Relaxed point defects in ZnBeSe2 (Pna21)

Each is one defect in a periodic cell, named by the atoms that it adds and removes. Nearby atoms may have rearranged, and its site needn't be the most stable one. Unless it was free, the lattice is the bulk crystal's, which may come from another functional.

As in place of one Se atom (AsBe40Se79Zn40, charge -1), relaxed in r2SCAN+rVV10:
160
Lattice="0 15.2434 0 6.558 7.6217 -12.5253 -13.1161 7.6217 -6.2627" pbc="T T T"
Se -6.137 16.086 -16.588
Se -2.82 18.21 -16.592
Se -6.125 23.724 -16.591
Se -2.838 25.823 -16.587
Se -2.644 14.188 -16.383
As -5.897 20.154 -16.353
Se -2.614 21.803 -16.378
Se -5.918 27.739 -16.386
Be -3.788 12.39 -15.706
Be -7.067 14.291 -15.707
Be -0.514 14.282 -15.703
Zn -3.877 16.206 -15.713
Zn -0.584 18.102 -15.697
Zn -7.06 18.216 -15.716
Be -3.825 20.016 -15.708
Be -7.051 21.877 -15.706
Be -0.504 21.914 -15.704
Zn -3.865 23.783 -15.703
Zn -7.123 25.73 -15.696
Zn -0.582 25.727 -15.69
Se -3.724 12.274 -13.461
Se 2.841 12.28 -13.458
Se -7.003 14.397 -13.46
Se -0.448 14.396 -13.46
Se 2.835 19.902 -13.459
Se -0.445 22.023 -13.459
Se -3.715 19.891 -13.446
Se -7.009 22.032 -13.442
Se -0.642 10.372 -13.254
Se -3.922 16.304 -13.262
Se -0.638 17.991 -13.256
Se -3.921 23.918 -13.258
Se 2.639 23.925 -13.253
Se -7.201 25.617 -13.255
Se 2.644 16.296 -13.249
Se -7.212 17.974 -13.247
Be -2.775 10.466 -12.572
Be 3.803 10.473 -12.562
Zn -5.989 12.377 -12.563
Zn 0.583 12.376 -12.565
Zn -9.264 14.3 -12.565
Zn -2.712 14.304 -12.566
Be -6.055 16.207 -12.569
Be 0.512 16.2 -12.571
Be -9.321 18.09 -12.565
Be -2.771 18.098 -12.566
Be 3.787 18.095 -12.567
Zn -5.995 19.986 -12.595
Zn 0.571 19.999 -12.569
Zn -9.255 21.918 -12.56
Zn -2.713 21.906 -12.564
Zn 3.858 21.928 -12.56
Be -6.053 23.82 -12.563
Be 0.511 23.821 -12.568
Be -9.329 25.715 -12.57
Zn 3.892 14.295 -12.548
Se 0.441 8.458 -10.326
Se -9.392 10.583 -10.331
Se -2.84 10.581 -10.326
Se 3.733 10.582 -10.327
Se -6.118 16.084 -10.325
Se 0.435 16.088 -10.329
Se -9.396 18.205 -10.32
Se -2.844 18.205 -10.322
Se 3.72 18.207 -10.324
Se -6.121 23.709 -10.32
Se 3.912 6.561 -10.124
Se -5.925 12.49 -10.123
Se 0.636 12.487 -10.127
Se -9.198 14.186 -10.128
Se -2.646 14.181 -10.125
Se 3.908 14.19 -10.119
Se -5.927 20.112 -10.135
Se 0.631 20.108 -10.128
Se -9.206 21.804 -10.118
Se -2.647 21.8 -10.121
Be 2.779 12.383 -9.45
Zn -3.862 8.559 -9.427
Zn 2.714 8.585 -9.437
Zn -7.138 10.487 -9.414
Zn -0.575 10.483 -9.435
Be -10.344 12.388 -9.438
Be -3.794 12.388 -9.44
Be -7.071 14.286 -9.432
Be -0.513 14.281 -9.443
Zn -10.414 16.186 -9.413
Zn -3.862 16.183 -9.424
Zn 2.703 16.176 -9.429
Zn -7.132 18.112 -9.43
Zn -0.584 18.105 -9.427
Be -10.35 20.009 -9.435
Be -3.805 20.01 -9.44
Be 2.764 20.011 -9.444
Be -7.073 21.901 -9.437
Be -0.518 21.903 -9.441
Zn -10.415 23.812 -9.412
Se 2.83 4.654 -7.201
Se -0.446 6.773 -7.199
Se -10.293 12.269 -7.218
Se -3.725 12.278 -7.197
Se 2.835 12.272 -7.197
Se -7.016 14.399 -7.192
Se -0.446 14.395 -7.199
Se -10.285 19.894 -7.195
Se -3.728 19.899 -7.196
Se -7.009 22.022 -7.193
Se -10.481 8.681 -6.984
Se -3.919 8.683 -6.992
Se 2.635 8.679 -6.997
Se -7.197 10.375 -6.984
Se -0.642 10.37 -6.997
Se -10.476 16.294 -6.984
Se -3.92 16.303 -6.991
Se 2.634 16.301 -6.991
Se -7.2 17.994 -6.99
Se -0.644 17.992 -6.993
Zn 0.573 4.749 -6.292
Zn -2.706 6.679 -6.298
Be -12.62 8.59 -6.297
Be -6.05 8.58 -6.304
Be 0.511 8.577 -6.308
Be -9.335 10.488 -6.304
Be -2.769 10.476 -6.305
Zn -5.989 12.385 -6.295
Zn 0.582 12.371 -6.3
Zn -9.285 14.268 -6.28
Zn -2.704 14.302 -6.295
Be -12.615 16.188 -6.305
Be -6.051 16.198 -6.307
Be 0.509 16.199 -6.305
Be -9.332 18.089 -6.303
Be -2.772 18.097 -6.305
Zn -12.547 19.995 -6.294
Zn -5.989 20.002 -6.299
Zn -9.273 21.919 -6.294
Zn -12.537 12.388 -6.169
Se -6.107 8.458 -4.064
Se 0.445 8.467 -4.069
Se -2.836 10.583 -4.063
Se -6.104 16.094 -4.066
Se 0.444 16.087 -4.066
Se -2.834 18.212 -4.068
Se -5.92 4.865 -3.862
Se 0.638 4.866 -3.864
Se -2.642 6.56 -3.866
Se -5.915 12.488 -3.86
Se 0.636 12.487 -3.862
Se -2.64 14.185 -3.86
Be -3.79 4.769 -3.17
Be -0.511 6.665 -3.175
Zn -3.854 8.56 -3.154
Zn -0.577 10.483 -3.157
Be -3.79 12.39 -3.175
Be -0.51 14.285 -3.175
Zn -3.85 16.195 -3.158
Zn -0.577 2.864 -3.147
Se -0.433 6.772 -0.956
Se -0.442 14.396 -0.936
Se -0.637 2.759 -0.739
Se -0.643 10.372 -0.728

As in place of one Se atom (AsBe40Se79Zn40, charge +1), relaxed in r2SCAN+rVV10:
160
Lattice="0 15.2434 0 6.558 7.6217 -12.5253 -13.1161 7.6217 -6.2627" pbc="T T T"
Se -5.94 23.139 -16.667
Se -6.085 16.116 -16.595
Se -2.869 18.259 -16.589
Se -2.859 25.811 -16.586
As -5.782 20.579 -16.494
Se -2.653 14.187 -16.38
Se -2.482 21.821 -16.395
Se -5.898 27.758 -16.405
Be -3.772 12.386 -15.679
Be -7.075 14.311 -15.693
Be -0.516 14.287 -15.702
Zn -3.816 16.217 -15.667
Zn -0.593 18.129 -15.691
Be -3.722 20.137 -15.696
Be -0.399 21.91 -15.688
Zn -3.752 23.752 -15.661
Zn -0.578 25.717 -15.69
Zn -7.335 17.894 -15.6
Be -7.349 21.797 -15.503
Zn -7.286 26.021 -15.544
Se -3.72 12.272 -13.451
Se 2.818 12.267 -13.468
Se -6.994 14.405 -13.462
Se -0.451 14.397 -13.462
Se -3.704 19.918 -13.46
Se 2.865 19.883 -13.449
Se -7.074 22.02 -13.361
Se -0.408 22.012 -13.447
Se -0.647 10.361 -13.254
Se 2.631 16.296 -13.25
Se -0.639 17.999 -13.256
Se 2.652 23.919 -13.256
Se -3.911 16.309 -13.243
Se -7.188 18.028 -13.232
Se -3.918 23.904 -13.244
Se -7.189 25.614 -13.211
Be -2.771 10.464 -12.561
Be 3.793 10.473 -12.6
Zn 0.557 12.369 -12.566
Zn -9.259 14.296 -12.57
Zn -2.702 14.299 -12.552
Zn 3.837 14.285 -12.574
Be -6.034 16.204 -12.565
Be 0.498 16.2 -12.573
Be -9.345 18.106 -12.559
Be -2.761 18.108 -12.566
Be 3.806 18.068 -12.58
Zn 0.598 19.985 -12.561
Zn 3.86 21.918 -12.563
Be -6.037 23.805 -12.551
Be 0.522 23.823 -12.569
Be -9.347 25.717 -12.552
Zn -5.965 12.398 -12.531
Zn -5.941 20.035 -12.543
Zn -9.339 21.915 -12.487
Zn -2.669 21.914 -12.544
Se 0.442 8.464 -10.329
Se -9.395 10.578 -10.326
Se -2.848 10.576 -10.326
Se 3.674 10.61 -10.348
Se -6.117 16.097 -10.332
Se 0.404 16.093 -10.332
Se -9.395 18.206 -10.326
Se -2.842 18.212 -10.331
Se 3.712 18.168 -10.328
Se -6.123 23.71 -10.319
Se 3.923 6.563 -10.124
Se -5.918 12.486 -10.109
Se 0.594 12.482 -10.126
Se -9.184 14.174 -10.141
Se -2.656 14.18 -10.12
Se 3.789 14.188 -10.12
Se -5.921 20.115 -10.112
Se 0.646 20.102 -10.127
Se -9.221 21.802 -10.075
Se -2.633 21.801 -10.114
Be -10.341 12.392 -9.452
Zn -10.403 16.168 -9.451
Zn -3.861 8.555 -9.421
Zn 2.685 8.555 -9.42
Zn -7.141 10.489 -9.408
Zn -0.595 10.473 -9.42
Be -3.788 12.383 -9.427
Be 2.691 12.39 -9.413
Be -7.061 14.288 -9.444
Be -0.534 14.284 -9.432
Zn -3.86 16.19 -9.426
Zn 2.624 16.191 -9.38
Zn -7.139 18.111 -9.414
Zn -0.592 18.116 -9.421
Be -10.357 19.998 -9.42
Be -3.789 20.01 -9.434
Be 2.763 20.013 -9.437
Be -7.077 21.907 -9.429
Be -0.502 21.9 -9.438
Zn -10.426 23.82 -9.404
Se 2.844 4.653 -7.205
Se -0.441 6.772 -7.202
Se -10.279 12.282 -7.222
Se -3.711 12.271 -7.189
Se 2.803 12.276 -7.18
Se -6.973 14.399 -7.209
Se -0.448 14.391 -7.192
Se -10.282 19.881 -7.182
Se -3.729 19.901 -7.198
Se -7.006 22.025 -7.191
Se -10.477 8.683 -6.973
Se -3.927 8.685 -6.99
Se 2.645 8.681 -6.993
Se -7.203 10.38 -6.976
Se -0.644 10.365 -6.989
Se -10.461 16.267 -7.011
Se -3.912 16.306 -6.993
Se 2.616 16.308 -6.961
Se -7.203 17.99 -6.982
Se -0.647 17.992 -6.992
Be -12.581 16.058 -6.378
Zn 0.575 4.746 -6.316
Zn -2.709 6.681 -6.312
Be -12.608 8.591 -6.325
Be -6.054 8.585 -6.298
Be 0.508 8.577 -6.313
Be -9.337 10.492 -6.307
Be -2.766 10.465 -6.294
Zn -12.548 12.408 -6.301
Zn -5.969 12.381 -6.293
Zn 0.545 12.368 -6.266
Zn -9.225 14.275 -6.307
Zn -2.705 14.302 -6.292
Be -6.036 16.203 -6.307
Be 0.485 16.199 -6.292
Be -9.335 18.072 -6.306
Be -2.772 18.101 -6.308
Zn -12.55 19.974 -6.325
Zn -5.987 20.003 -6.295
Zn -9.265 21.913 -6.295
Se -6.133 8.477 -4.057
Se 0.449 8.458 -4.078
Se -6.07 16.105 -4.066
Se 0.44 16.085 -4.054
Se -2.826 18.215 -4.069
Se -2.81 10.571 -4.047
Se -5.935 4.866 -3.859
Se 0.648 4.858 -3.89
Se -2.666 6.561 -3.882
Se -5.875 12.473 -3.857
Se -2.627 14.173 -3.855
Se 0.632 12.47 -3.832
Zn -0.571 2.872 -3.166
Be -3.8 4.765 -3.187
Be -0.529 6.646 -3.246
Zn -3.867 8.566 -3.162
Be -3.759 12.373 -3.168
Be -0.507 14.279 -3.171
Zn -3.818 16.19 -3.168
Zn -0.56 10.454 -3.122
Se -0.497 6.74 -1.029
Se -0.438 14.393 -0.927
Se -0.632 2.765 -0.724
Se -0.609 10.3 -0.662

As in place of one Se atom (AsBe40Se79Zn40, atomic moments summing to 0.6 μB), relaxed in r2SCAN+rVV10:
160
Lattice="0 15.2434 0 6.558 7.6217 -12.5253 -13.1161 7.6217 -6.2627" pbc="T T T"
Se -6.121 16.136 -16.585
Se -2.825 18.223 -16.591
Se -6.108 23.63 -16.582
Se -2.842 25.827 -16.586
Se -2.646 14.192 -16.385
As -5.855 20.17 -16.397
Se -2.595 21.818 -16.39
Se -5.92 27.738 -16.391
Be -3.788 12.395 -15.701
Be -7.074 14.307 -15.7
Be -0.513 14.287 -15.702
Zn -3.852 16.21 -15.692
Zn -0.573 18.114 -15.691
Zn -7.174 18.197 -15.699
Be -3.771 20.053 -15.691
Be -0.483 21.915 -15.7
Zn -3.84 23.791 -15.686
Zn -7.12 25.709 -15.696
Zn -0.578 25.727 -15.687
Be -7.156 21.872 -15.616
Se -3.721 12.277 -13.46
Se 2.832 12.278 -13.464
Se -7 14.403 -13.461
Se -0.447 14.399 -13.46
Se 2.843 19.896 -13.458
Se -0.435 22.023 -13.458
Se -3.707 19.904 -13.443
Se -7.027 22.026 -13.411
Se -0.641 10.371 -13.252
Se -3.912 16.307 -13.255
Se 2.645 16.297 -13.251
Se -7.198 18.007 -13.258
Se -0.631 17.997 -13.255
Se -3.917 23.917 -13.252
Se 2.643 23.925 -13.258
Se -7.189 25.615 -13.263
Be -2.771 10.471 -12.568
Be 3.796 10.476 -12.58
Zn -5.98 12.381 -12.56
Zn 0.573 12.378 -12.565
Zn -9.262 14.297 -12.562
Zn -2.706 14.3 -12.559
Zn 3.87 14.29 -12.565
Be -6.042 16.208 -12.576
Be 0.512 16.2 -12.57
Be -9.325 18.101 -12.565
Be -2.76 18.099 -12.562
Be 3.794 18.089 -12.569
Zn -5.969 20.002 -12.554
Zn 0.581 20.001 -12.564
Zn -2.695 21.917 -12.551
Zn 3.857 21.926 -12.565
Be -6.044 23.826 -12.554
Be 0.515 23.824 -12.567
Be -9.32 25.715 -12.573
Zn -9.287 21.915 -12.526
Se 0.444 8.465 -10.326
Se -9.385 10.582 -10.335
Se -2.84 10.581 -10.326
Se 3.698 10.593 -10.337
Se -6.115 16.097 -10.332
Se 0.437 16.086 -10.328
Se -9.39 18.209 -10.323
Se -2.837 18.209 -10.323
Se 3.735 18.198 -10.326
Se -6.114 23.713 -10.318
Se 3.917 6.567 -10.125
Se -5.921 12.491 -10.125
Se 0.618 12.488 -10.125
Se -9.195 14.185 -10.128
Se -2.648 14.184 -10.123
Se 3.881 14.18 -10.122
Se -5.92 20.114 -10.118
Se 0.642 20.105 -10.125
Se -9.206 21.806 -10.101
Se -2.636 21.803 -10.116
Zn -3.856 8.56 -9.42
Zn 2.699 8.568 -9.416
Zn -7.135 10.492 -9.412
Zn -0.584 10.48 -9.423
Be -10.339 12.387 -9.448
Be -3.791 12.388 -9.437
Be 2.737 12.388 -9.435
Be -7.066 14.29 -9.443
Be -0.52 14.285 -9.437
Zn -10.411 16.185 -9.421
Zn -3.859 16.188 -9.423
Zn 2.688 16.193 -9.413
Zn -7.134 18.114 -9.414
Zn -0.581 18.106 -9.424
Be -10.351 20.008 -9.433
Be -3.791 20.013 -9.433
Be 2.775 20.009 -9.439
Be -7.07 21.908 -9.433
Be -0.506 21.903 -9.436
Zn -10.415 23.819 -9.414
Se 2.838 4.652 -7.2
Se -0.44 6.775 -7.196
Se -10.276 12.272 -7.222
Se -3.722 12.278 -7.195
Se 2.825 12.277 -7.193
Se -7 14.404 -7.202
Se -0.446 14.396 -7.196
Se -10.281 19.891 -7.194
Se -3.724 19.902 -7.193
Se -7.004 22.026 -7.193
Se -10.473 8.684 -6.984
Se -3.918 8.683 -6.988
Se 2.643 8.683 -6.988
Se -7.19 10.377 -6.984
Se -0.643 10.367 -6.99
Se -10.474 16.294 -6.988
Se -3.916 16.305 -6.992
Se 2.638 16.302 -6.986
Se -7.197 17.995 -6.982
Se -0.64 17.992 -6.993
Zn 0.575 4.75 -6.3
Zn -2.703 6.681 -6.299
Be -12.607 8.59 -6.307
Be -6.046 8.582 -6.302
Be 0.512 8.577 -6.304
Be -9.323 10.486 -6.309
Be -2.769 10.475 -6.303
Zn -5.983 12.388 -6.297
Zn 0.566 12.37 -6.295
Zn -9.264 14.279 -6.302
Zn -2.705 14.304 -6.297
Be -12.602 16.165 -6.308
Be -6.044 16.201 -6.306
Be 0.507 16.198 -6.306
Be -9.328 18.089 -6.302
Be -2.769 18.099 -6.306
Zn -12.541 19.993 -6.303
Zn -5.985 20.007 -6.299
Zn -9.267 21.917 -6.298
Zn -12.523 12.353 -6.232
Se -6.113 8.467 -4.062
Se 0.447 8.463 -4.063
Se -2.831 10.584 -4.061
Se -6.099 16.096 -4.065
Se 0.448 16.085 -4.067
Se -2.832 18.216 -4.069
Se -5.926 4.868 -3.863
Se 0.644 4.865 -3.871
Se -2.642 6.562 -3.865
Se -5.905 12.492 -3.86
Se 0.636 12.486 -3.858
Se -2.636 14.186 -3.861
Zn -0.572 2.865 -3.171
Be -3.793 4.772 -3.179
Be -0.51 6.656 -3.182
Zn -3.855 8.565 -3.16
Zn -0.574 10.479 -3.157
Be -3.78 12.39 -3.175
Be -0.508 14.285 -3.175
Zn -3.844 16.195 -3.166
Se -0.436 6.752 -0.947
Se -0.439 14.397 -0.932
Se -0.64 2.749 -0.75
Se -0.631 10.355 -0.718
